Relaxed point defects in CdP2 (P43212)

Each is one defect in a periodic cell, named by the atoms that it adds and removes. Nearby atoms may have rearranged, and its site needn't be the most stable one. Unless it was free, the lattice is the bulk crystal's, which may come from another functional.

Zn in place of one P atom (Cd32P63Zn, charge -3), relaxed in r2SCAN:
96
Lattice="10.6356 0 0 0 10.6356 0 0 0 19.8375" pbc="T T T"
Cd 3.339 0.786 0.942
Cd 8.643 0.794 0.938
Cd 8.64 6.101 0.945
Cd 3.321 6.113 0.96
P 1.521 4.273 1.291
P 6.845 4.273 1.293
P 1.527 9.592 1.288
P 6.831 9.594 1.287
P 2.551 2.76 2.441
P 7.868 8.085 2.443
P 7.876 2.767 2.454
P 5.217 5.173 2.485
P 10.53 5.175 2.481
P 2.545 8.086 2.461
P 5.212 10.491 2.496
P 10.534 10.498 2.481
P 4.175 3.666 3.648
P 9.5 3.676 3.66
P 4.171 8.993 3.666
P 9.488 8.997 3.652
Cd 0.676 1.84 3.999
Cd 5.984 1.835 3.995
Cd 0.65 7.147 3.993
Cd 5.984 7.16 3.987
Cd 3.451 4.607 5.916
Cd 8.779 4.654 5.92
Cd 3.472 9.943 5.947
Cd 8.785 9.962 5.929
P 1.635 1.124 6.25
P 6.932 1.131 6.247
P 1.629 6.418 6.224
P 6.932 6.459 6.243
P 0.125 0.101 7.417
P 5.435 0.103 7.436
P 7.829 2.777 7.428
P 0.125 5.408 7.41
P 5.417 5.429 7.404
P 2.512 8.059 7.448
P 2.533 2.741 7.464
P 7.839 8.079 7.453
P 1.017 3.773 8.609
P 6.325 3.804 8.595
P 1.056 9.138 8.63
P 6.337 9.106 8.624
Cd 4.504 1.97 9.025
Cd 9.782 1.959 8.983
Cd 4.486 7.314 8.973
Cd 9.855 7.333 8.952
Cd 2.007 4.468 10.872
Cd 7.283 4.545 10.861
Cd 7.279 9.872 10.896
Cd 1.814 9.8 11.026
P 3.74 1.007 11.243
P 8.987 1.082 11.181
P 3.818 6.327 11.227
P 9.099 6.388 11.192
P 0.085 5.424 12.345
P 5.383 0.16 12.425
P 2.841 2.615 12.44
P 8.005 2.616 12.359
P 5.447 5.463 12.427
P 2.753 7.808 12.378
P 8.118 7.897 12.407
Zn 0.075 0.334 12.476
P 6.451 1.66 13.586
P 1.153 6.853 13.559
P 6.471 6.989 13.575
P 1.242 1.876 13.717
Cd 10.182 8.875 13.801
Cd 4.706 3.502 13.94
Cd 9.939 3.494 13.887
Cd 4.618 8.803 13.893
Cd 7.276 0.609 15.753
Cd 1.857 0.697 15.822
Cd 1.86 5.925 15.811
Cd 7.176 6.023 15.83
P 9.09 9.431 16.135
P 3.716 4.154 16.219
P 8.995 4.185 16.174
P 3.684 9.499 16.179
P 8.109 2.529 17.348
P 10.508 5.196 17.341
P 5.228 10.514 17.309
P 10.527 10.516 17.349
P 2.833 2.536 17.437
P 5.207 5.223 17.361
P 2.779 7.851 17.358
P 8.123 7.863 17.411
P 9.611 1.508 18.53
P 4.359 1.495 18.558
P 4.275 6.838 18.55
P 9.625 6.809 18.56
Cd 0.812 3.315 18.867
Cd 6.173 3.324 18.858
Cd 0.813 8.631 18.864
Cd 6.133 8.624 18.861

Zn in place of one P atom (Cd32P63Zn, charge -2, atomic moments summing to 0.4 μB), relaxed in r2SCAN:
96
Lattice="10.6356 0 0 0 10.6356 0 0 0 19.8375" pbc="T T T"
Cd 3.34 0.795 0.945
Cd 8.65 0.801 0.934
Cd 3.329 6.119 0.947
Cd 8.652 6.12 0.946
P 1.515 4.279 1.287
P 6.843 4.281 1.294
P 1.519 9.596 1.285
P 6.834 9.596 1.285
P 2.552 2.773 2.446
P 7.877 2.773 2.454
P 5.211 5.175 2.489
P 10.529 5.177 2.49
P 2.551 8.094 2.454
P 7.872 8.095 2.452
P 5.212 10.489 2.492
P 10.529 10.497 2.486
P 4.177 3.669 3.65
P 9.497 3.676 3.659
P 4.174 8.992 3.66
P 9.491 9 3.659
Cd 0.675 1.838 3.999
Cd 5.987 1.833 3.991
Cd 0.664 7.156 3.993
Cd 5.986 7.156 3.992
Cd 3.458 4.613 5.915
Cd 8.778 4.644 5.917
Cd 3.468 9.944 5.929
Cd 8.781 9.959 5.93
P 1.628 1.12 6.245
P 6.925 1.128 6.243
P 1.625 6.42 6.225
P 6.934 6.451 6.243
P 0.124 0.096 7.417
P 5.424 0.106 7.426
P 7.827 2.766 7.422
P 0.118 5.411 7.409
P 5.423 5.419 7.402
P 2.516 8.055 7.428
P 2.525 2.742 7.452
P 7.827 8.076 7.451
P 1.008 3.774 8.603
P 6.329 3.799 8.598
P 1.055 9.126 8.62
P 6.32 9.105 8.614
Cd 9.842 7.335 8.948
Cd 4.491 1.973 9.023
Cd 9.773 1.958 8.977
Cd 4.477 7.299 8.965
Cd 1.995 4.459 10.873
Cd 7.29 4.545 10.859
Cd 7.261 9.874 10.879
Cd 1.835 9.756 11.02
P 3.729 0.998 11.241
P 8.973 1.078 11.174
P 3.815 6.311 11.219
P 9.099 6.389 11.187
P 0.081 5.425 12.347
P 5.378 0.153 12.419
Zn 0.082 0.322 12.431
P 2.812 2.597 12.442
P 8.003 2.616 12.356
P 5.447 5.452 12.418
P 2.765 7.792 12.383
P 8.1 7.897 12.387
P 6.441 1.661 13.575
P 1.162 6.845 13.561
P 6.468 6.98 13.567
P 1.217 1.855 13.72
Cd 10.166 8.838 13.77
Cd 4.686 3.497 13.929
Cd 9.933 3.495 13.885
Cd 4.627 8.799 13.894
Cd 7.249 0.624 15.755
Cd 1.88 0.717 15.828
Cd 1.864 5.934 15.822
Cd 7.176 6.019 15.818
P 9.085 9.45 16.112
P 3.719 4.158 16.213
P 8.996 4.189 16.169
P 3.694 9.505 16.175
P 8.111 2.536 17.344
P 10.505 5.203 17.338
P 5.229 10.524 17.312
P 10.531 10.522 17.323
P 2.838 2.548 17.44
P 5.216 5.222 17.352
P 2.794 7.861 17.357
P 8.131 7.88 17.374
P 9.614 1.507 18.519
P 4.297 6.842 18.542
P 9.622 6.829 18.545
P 4.36 1.503 18.561
Cd 0.822 8.646 18.847
Cd 6.151 8.643 18.845
Cd 0.813 3.32 18.858
Cd 6.176 3.33 18.857

Zn in place of one P atom (Cd64P127Zn, charge -1), relaxed in r2SCAN:
192
Lattice="10.6356 10.6356 0 -10.6356 10.6356 0 0 0 19.8375" pbc="T T T"
Cd 3.335 6.128 0.941
Cd 3.327 11.436 0.942
Cd 8.651 11.446 0.943
Cd -1.988 16.787 0.943
Cd -1.99 6.134 0.956
Cd -7.3 11.45 0.974
Cd -1.997 11.448 0.952
Cd 3.325 16.766 0.96
P -3.8 4.289 1.293
P 1.514 4.295 1.3
P -9.121 9.614 1.296
P -3.808 9.611 1.311
P 1.512 9.604 1.294
P 6.838 9.602 1.281
P -3.793 14.939 1.305
P 1.513 14.927 1.298
P 2.552 13.416 2.449
P -2.763 2.783 2.455
P 2.546 2.79 2.468
P -0.111 5.192 2.498
P -8.087 8.107 2.46
P -2.768 8.104 2.465
P 2.549 8.098 2.455
P 7.868 8.106 2.461
P -5.428 10.506 2.519
P -0.113 10.507 2.489
P 5.209 10.499 2.476
P -2.765 13.426 2.461
P -5.429 15.828 2.497
P -0.112 15.83 2.493
P 5.208 15.819 2.492
P -0.11 21.148 2.497
P 4.176 8.998 3.649
P -1.143 3.684 3.659
P -6.468 8.997 3.672
P -1.143 9.004 3.661
P -6.462 14.323 3.664
P -1.142 14.323 3.661
P 4.175 14.31 3.653
P -1.145 19.643 3.661
Cd 0.668 1.844 4.014
Cd -4.656 7.159 3.995
Cd 0.668 7.162 4.003
Cd 5.986 7.159 4.005
Cd -4.648 12.487 4.008
Cd 0.668 12.48 3.989
Cd 5.986 12.467 3.986
Cd 0.668 17.803 4.001
Cd -1.861 4.648 5.912
Cd 3.45 4.62 5.934
Cd 8.778 9.948 5.934
Cd -7.183 9.951 5.937
Cd -1.869 9.964 5.918
Cd 3.461 9.951 5.911
Cd -1.869 15.26 5.929
Cd 3.457 15.278 5.909
P -3.702 6.457 6.249
P 1.622 11.763 6.243
P 6.929 11.76 6.245
P 1.615 6.443 6.26
P -9.023 11.763 6.274
P -3.711 11.769 6.271
P -3.709 17.07 6.266
P 1.621 17.089 6.26
P -5.213 5.426 7.407
P 0.107 5.414 7.427
P -2.809 8.082 7.45
P -10.529 10.732 7.441
P -5.218 10.74 7.436
P 0.113 10.738 7.41
P 5.421 10.736 7.417
P 2.52 13.387 7.441
P 7.824 13.401 7.423
P -5.219 16.038 7.431
P 0.11 16.05 7.411
P 2.503 2.751 7.48
P 2.514 8.072 7.451
P 7.818 8.065 7.462
P -2.818 13.388 7.477
P 2.505 18.713 7.481
P 0.984 3.78 8.633
P -4.309 9.112 8.619
P 1.014 9.118 8.611
P 6.309 9.103 8.613
P -4.336 14.407 8.637
P 1.01 14.418 8.595
P 6.33 14.439 8.598
P 1.008 19.753 8.653
Cd -0.829 7.316 8.946
Cd -0.885 1.959 8.967
Cd -6.145 7.299 8.969
Cd 4.477 7.29 8.967
Cd -6.19 12.576 9.031
Cd -0.828 12.611 8.962
Cd 4.497 12.623 8.966
Cd -0.827 17.94 8.959
Cd -3.354 4.546 10.849
Cd 1.987 15.103 10.841
Cd 1.957 4.466 10.903
Cd -3.377 9.821 10.888
Cd 1.972 9.812 10.876
Cd 7.267 9.863 10.857
Cd -3.35 15.14 10.879
Cd -8.806 9.619 11.069
P 3.778 6.327 11.222
P -1.54 6.386 11.201
P -1.541 11.646 11.212
P 3.775 11.658 11.219
P 8.967 11.712 11.187
P 3.821 16.915 11.211
P -1.536 16.973 11.207
P -6.976 11.594 11.257
Zn 0.097 0.376 12.443
P -5.202 5.42 12.421
P 0.071 5.47 12.388
P 5.424 5.466 12.423
P 2.755 7.845 12.382
P -2.579 7.866 12.394
P -5.281 10.746 12.401
P 0.084 10.746 12.408
P 5.393 10.776 12.425
P -2.589 13.144 12.374
P 2.736 13.161 12.381
P 8.007 13.26 12.358
P 0.089 16.007 12.372
P 2.792 18.355 12.435
P -2.532 18.514 12.359
P -7.865 13.211 12.459
P -4.192 6.943 13.587
P 1.123 6.949 13.573
P 6.477 6.98 13.56
P -4.208 12.238 13.567
P 1.117 12.251 13.572
P 6.426 12.306 13.561
P 1.186 17.412 13.588
Cd -0.442 19.394 13.718
P 1.197 1.902 13.787
Cd -0.733 3.543 13.91
Cd -6 8.784 13.937
Cd -0.684 8.784 13.926
Cd 4.646 8.792 13.912
Cd -5.956 14.119 13.923
Cd -0.702 14.08 13.907
Cd 4.611 14.106 13.927
Cd -3.485 5.999 15.849
Cd 1.851 5.956 15.821
Cd -3.481 11.303 15.828
Cd 1.848 11.303 15.828
Cd 7.218 11.292 15.768
Cd -3.459 16.637 15.807
Cd -8.731 11.387 15.874
Cd 1.85 16.601 15.892
P 9.104 9.504 16.055
P -1.659 4.195 16.193
P 3.71 4.174 16.199
P -6.949 9.517 16.195
P -1.636 9.497 16.184
P 3.686 9.494 16.17
P -1.626 14.816 16.17
P 3.689 14.804 16.201
P -0.135 5.212 17.338
P 5.222 5.227 17.336
P -0.124 10.53 17.338
P 5.211 10.539 17.298
P 10.539 10.547 17.304
P -2.49 18.548 17.287
P -2.54 2.541 17.363
P -7.845 7.884 17.385
P -2.529 7.877 17.388
P 2.798 7.862 17.368
P -5.431 10.533 17.36
P -2.525 13.188 17.359
P 2.788 13.176 17.385
P -0.137 15.844 17.358
P 5.19 15.846 17.36
P -7.798 13.218 17.457
P -1.027 1.51 18.519
P -1.018 6.841 18.543
P 4.32 6.851 18.534
P 4.304 12.136 18.528
P -1.029 12.151 18.534
P -1.039 17.499 18.511
P -6.344 6.841 18.55
P -6.29 12.167 18.585
Cd 6.174 8.668 18.823
Cd 0.802 3.334 18.877
Cd -4.5 8.648 18.888
Cd 0.825 8.646 18.866
Cd 6.138 13.949 18.877
Cd -4.464 13.989 18.877
Cd 0.809 13.956 18.883
Cd 0.804 19.307 18.863

Zn in place of one P atom (Cd64P127Zn, charge +1), relaxed in r2SCAN:
192
Lattice="10.6356 10.6356 0 -10.6356 10.6356 0 0 0 19.8375" pbc="T T T"
Cd -1.991 6.129 0.959
Cd 3.329 6.129 0.962
Cd -7.3 11.446 0.983
Cd -1.993 11.444 0.963
Cd 3.314 11.439 0.952
Cd 8.638 11.448 0.97
Cd -1.993 16.766 0.963
Cd 3.325 16.756 0.967
P -3.809 4.293 1.303
P 1.512 4.299 1.307
P -9.117 9.61 1.31
P -3.802 9.605 1.313
P 1.504 9.602 1.302
P 6.829 9.611 1.295
P -3.799 14.93 1.313
P 1.51 14.925 1.299
P -2.775 2.786 2.464
P 2.543 2.787 2.464
P -0.115 5.191 2.501
P -8.087 8.097 2.467
P -2.765 8.097 2.469
P 2.543 8.098 2.462
P 7.86 8.102 2.457
P -5.427 10.495 2.516
P -0.116 10.503 2.503
P 5.197 10.502 2.486
P -2.768 13.418 2.467
P 2.543 13.414 2.457
P -5.433 15.82 2.502
P -0.115 15.82 2.498
P 5.201 15.819 2.504
P -0.114 21.14 2.501
P -1.149 3.684 3.66
P -6.462 8.985 3.671
P -1.147 8.998 3.671
P 4.167 8.998 3.656
P -6.467 14.313 3.663
P -1.143 14.312 3.664
P 4.164 14.309 3.66
P -1.15 19.63 3.657
Cd 0.66 1.848 3.994
Cd -4.649 7.154 3.996
Cd 0.661 7.16 4.001
Cd 5.975 7.16 3.994
Cd -4.652 12.478 4.002
Cd 0.664 12.474 3.998
Cd 5.972 12.471 3.985
Cd 0.66 17.793 3.994
Cd 3.444 4.634 5.912
Cd -1.876 4.661 5.898
Cd -1.87 9.95 5.925
Cd -7.173 9.956 5.913
Cd 3.432 9.955 5.903
Cd 8.744 9.95 5.9
Cd -1.868 15.26 5.914
Cd 3.443 15.267 5.911
P 6.911 11.761 6.248
P -3.704 17.073 6.247
P 1.603 6.44 6.26
P -3.711 6.463 6.263
P -9.006 11.771 6.252
P -3.706 11.766 6.263
P 1.603 11.768 6.262
P 1.605 17.084 6.263
P 0.102 0.107 7.384
P -5.22 5.418 7.414
P 0.096 5.41 7.423
P 2.497 8.071 7.447
P 7.814 8.069 7.448
P -5.21 10.732 7.427
P 0.101 10.73 7.426
P 5.399 10.734 7.408
P 7.799 13.413 7.412
P -5.209 16.036 7.405
P 0.101 16.048 7.423
P 2.512 2.755 7.468
P -2.814 8.074 7.474
P -2.802 13.384 7.463
P 2.505 13.392 7.459
P 2.493 18.714 7.46
P 0.993 3.782 8.624
P -4.317 9.112 8.636
P 1 9.104 8.622
P 6.264 9.071 8.572
P -4.302 14.432 8.618
P 1.001 14.426 8.624
P 6.315 14.431 8.615
P 0.96 19.751 8.602
Cd -0.866 1.993 8.875
Cd -6.146 7.292 8.942
Cd 4.445 7.256 8.934
Cd -6.133 12.631 8.95
Cd -0.87 17.913 8.948
Cd -0.834 7.292 8.964
Cd -0.831 12.608 8.964
Cd 4.48 12.614 8.959
Cd -8.339 9.714 10.662
Cd -3.358 4.525 10.863
Cd 1.961 4.49 10.882
Cd 7.096 9.723 10.854
Cd -3.325 9.805 10.877
Cd 1.963 9.812 10.876
Cd -3.354 15.12 10.88
Cd 1.975 15.127 10.867
P 8.849 11.569 11.001
P -1.529 6.33 11.229
P 3.784 6.325 11.221
P -1.526 11.649 11.221
P -6.802 11.681 11.238
P 3.766 11.659 11.219
P -1.541 16.971 11.217
P 3.777 16.99 11.217
P 8.065 13.137 12.307
Zn -0.074 0.65 12.377
P 0.091 5.42 12.425
P 5.415 5.438 12.422
P -5.237 5.452 12.415
P -2.56 7.838 12.389
P 2.745 7.833 12.377
P -7.863 7.872 12.401
P -5.192 10.751 12.431
P 0.092 10.75 12.425
P 5.357 10.758 12.448
P -7.847 13.165 12.419
P -2.556 13.158 12.38
P 2.74 13.169 12.381
P 0.088 16.073 12.41
P -2.576 18.49 12.367
P 6.448 12.273 13.547
P -4.188 6.944 13.583
P 1.13 6.929 13.585
P 6.444 6.944 13.587
P -4.167 12.262 13.593
P 1.125 12.261 13.583
P 1.148 17.568 13.562
P 1.311 1.673 13.781
Cd -0.632 3.428 13.924
Cd -0.678 8.775 13.929
Cd 4.608 8.763 13.94
Cd -5.955 14.112 13.949
Cd -0.684 14.086 13.928
Cd 4.631 14.102 13.912
Cd -5.97 8.797 13.963
Cd -0.761 19.168 14.087
Cd -3.47 5.983 15.838
Cd 1.853 5.978 15.847
Cd 1.834 11.303 15.843
Cd 7.126 11.359 15.835
Cd -3.481 16.612 15.844
Cd -3.463 11.304 15.855
Cd 1.861 16.627 15.861
Cd -8.719 11.304 15.997
P -1.641 4.161 16.161
P 3.694 4.165 16.205
P -6.921 9.488 16.224
P -1.635 9.488 16.182
P 3.668 9.49 16.186
P 8.989 9.555 16.204
P -1.633 14.816 16.174
P 3.686 14.808 16.173
P -0.133 5.198 17.325
P -0.131 10.521 17.347
P 5.183 10.53 17.333
P 5.195 15.838 17.338
P -0.128 15.851 17.336
P -2.534 2.557 17.386
P 5.202 5.212 17.354
P -7.838 7.864 17.401
P -2.53 7.859 17.377
P 2.783 7.865 17.389
P -5.408 10.522 17.38
P 10.518 10.534 17.379
P -2.523 13.193 17.38
P 2.783 13.188 17.373
P -2.527 18.517 17.366
P -7.804 13.204 17.468
P -1.027 6.818 18.534
P 4.3 6.838 18.546
P -1.024 12.151 18.544
P 4.287 12.152 18.537
P -1.029 17.473 18.534
P -1.031 1.527 18.555
P -6.334 6.815 18.551
P -6.288 12.151 18.591
Cd 0.803 3.346 18.897
Cd -4.489 8.622 18.905
Cd 0.801 8.637 18.887
Cd 6.124 8.657 18.878
Cd -4.473 13.976 18.898
Cd 0.813 13.962 18.882
Cd 6.122 13.963 18.89
Cd 0.817 19.263 18.908

Zn in place of one P atom (Cd64P127Zn, atomic moments summing to 0.4 μB), relaxed in r2SCAN:
192
Lattice="10.6356 10.6356 0 -10.6356 10.6356 0 0 0 19.8375" pbc="T T T"
Cd -1.989 6.134 0.957
Cd 3.33 6.128 0.955
Cd -7.299 11.449 0.975
Cd -1.994 11.448 0.958
Cd 3.323 11.443 0.951
Cd 8.646 11.448 0.957
Cd -1.988 16.776 0.953
Cd 3.328 16.764 0.962
P -3.802 4.295 1.297
P 1.512 4.296 1.305
P -9.116 9.613 1.303
P -3.803 9.609 1.311
P 1.509 9.606 1.299
P 6.834 9.608 1.292
P -3.796 14.935 1.31
P 1.513 14.929 1.3
P -2.769 2.786 2.457
P 2.543 2.786 2.465
P -0.114 5.193 2.5
P -8.085 8.103 2.464
P -2.767 8.102 2.467
P 2.544 8.099 2.46
P 7.864 8.104 2.46
P -5.426 10.503 2.515
P -0.114 10.507 2.498
P 5.203 10.502 2.486
P -2.768 13.422 2.466
P 2.549 13.419 2.457
P -5.432 15.823 2.501
P -0.113 15.826 2.498
P 5.208 15.824 2.497
P -0.11 21.145 2.497
P -1.148 3.685 3.66
P -6.463 8.994 3.671
P -1.146 9.003 3.667
P 4.169 8.999 3.655
P -6.468 14.317 3.664
P -1.144 14.319 3.663
P 4.172 14.317 3.658
P -1.147 19.639 3.658
Cd 0.663 1.847 4.003
Cd -4.651 7.161 3.998
Cd 0.663 7.161 4.003
Cd 5.978 7.16 3.998
Cd -4.652 12.483 4.005
Cd 0.666 12.479 3.995
Cd 5.98 12.476 3.986
Cd 0.666 17.801 3.999
Cd 3.445 4.63 5.923
Cd -1.867 4.656 5.908
Cd -7.175 9.958 5.925
Cd -1.865 9.962 5.922
Cd 3.446 9.958 5.906
Cd 8.761 9.959 5.913
Cd -1.865 15.267 5.921
Cd 3.455 15.281 5.912
P 6.92 11.77 6.248
P 1.608 6.444 6.261
P -3.703 6.464 6.259
P -9.011 11.773 6.26
P -3.704 11.772 6.267
P 1.613 11.772 6.256
P -3.705 17.076 6.253
P 1.618 17.093 6.262
P -5.212 5.426 7.415
P 0.103 5.413 7.427
P 2.505 8.075 7.449
P -10.526 10.739 7.406
P -5.209 10.738 7.43
P 0.109 10.739 7.422
P 5.411 10.738 7.409
P 7.816 13.411 7.424
P -5.211 16.039 7.414
P 0.109 16.056 7.416
P 2.509 2.757 7.474
P -2.805 8.082 7.461
P 7.815 8.074 7.451
P -2.806 13.392 7.469
P 2.514 13.397 7.452
P 2.507 18.718 7.47
P 0.992 3.782 8.633
P -4.308 9.115 8.627
P 1.007 9.113 8.618
P 6.28 9.086 8.589
P -4.315 14.425 8.627
P 1.008 14.431 8.612
P 6.328 14.44 8.613
P 0.988 19.754 8.621
Cd -0.87 1.967 8.931
Cd 4.46 7.271 8.948
Cd -0.846 17.937 8.948
Cd -6.142 7.304 8.96
Cd -0.83 7.303 8.958
Cd -6.157 12.608 8.986
Cd -0.827 12.617 8.964
Cd 4.492 12.623 8.962
Cd 7.176 9.811 10.839
Cd -3.349 4.521 10.871
Cd 1.961 4.472 10.902
Cd -8.588 9.714 10.872
Cd -3.346 9.819 10.881
Cd 1.967 9.818 10.877
Cd -3.349 15.135 10.88
Cd 1.983 15.126 10.858
P 8.923 11.626 11.111
P 3.784 6.326 11.222
P -1.534 6.352 11.216
P -6.876 11.651 11.244
P -1.531 11.654 11.217
P 3.769 11.662 11.217
P -1.535 16.979 11.208
P 3.799 16.963 11.219
Zn 0.094 0.356 12.338
P 8.052 13.185 12.344
P -2.561 18.51 12.349
P -5.217 5.441 12.419
P 0.079 5.445 12.415
P 5.422 5.451 12.426
P 2.751 7.84 12.377
P -2.565 7.854 12.385
P -5.227 10.755 12.416
P 0.09 10.758 12.42
P 5.372 10.772 12.437
P -7.852 13.187 12.447
P -2.569 13.159 12.377
P 2.741 13.17 12.382
P 0.092 16.059 12.396
P 2.787 18.453 12.416
P -4.185 6.949 13.582
P 1.13 6.939 13.58
P 6.463 6.966 13.572
P -4.182 12.256 13.582
P 1.123 12.267 13.582
P 6.438 12.293 13.556
P 1.166 17.523 13.572
P 1.239 1.752 13.754
Cd -0.669 3.458 13.914
Cd -0.678 8.781 13.923
Cd 4.624 8.781 13.924
Cd -5.958 14.115 13.938
Cd -0.691 14.095 13.917
Cd 4.628 14.109 13.918
Cd -0.637 19.305 13.921
Cd -5.975 8.8 13.951
Cd -3.474 5.989 15.837
Cd 1.849 5.97 15.839
Cd -3.472 11.305 15.842
Cd 1.843 11.307 15.837
Cd 7.16 11.336 15.809
Cd -3.474 16.625 15.826
Cd -8.725 11.346 15.917
Cd 1.856 16.622 15.868
P 9.037 9.541 16.14
P -1.647 4.177 16.17
P 3.7 4.167 16.204
P -6.934 9.506 16.209
P -1.635 9.493 16.179
P 3.674 9.491 16.179
P -1.63 14.819 16.173
P 3.687 14.811 16.183
P -0.136 5.204 17.332
P 5.208 5.22 17.346
P -0.129 10.528 17.341
P 5.192 10.535 17.319
P 10.531 10.546 17.344
P -0.128 15.849 17.344
P 5.194 15.845 17.343
P -2.509 18.533 17.327
P -2.535 2.554 17.376
P -7.839 7.875 17.39
P -2.531 7.868 17.378
P 2.788 7.865 17.383
P -5.418 10.528 17.371
P -2.525 13.194 17.371
P 2.787 13.187 17.379
P -7.804 13.205 17.46
P -1.027 1.522 18.539
P -6.336 6.83 18.548
P -1.025 6.831 18.536
P 4.308 6.845 18.543
P 4.296 12.15 18.534
P -1.027 12.153 18.538
P -1.029 17.488 18.519
P -6.288 12.159 18.586
Cd 0.803 3.338 18.888
Cd -4.492 8.637 18.896
Cd 0.808 8.645 18.879
Cd 6.146 8.664 18.856
Cd -4.473 13.984 18.889
Cd 0.813 13.962 18.883
Cd 6.133 13.962 18.881
Cd 0.816 19.286 18.884
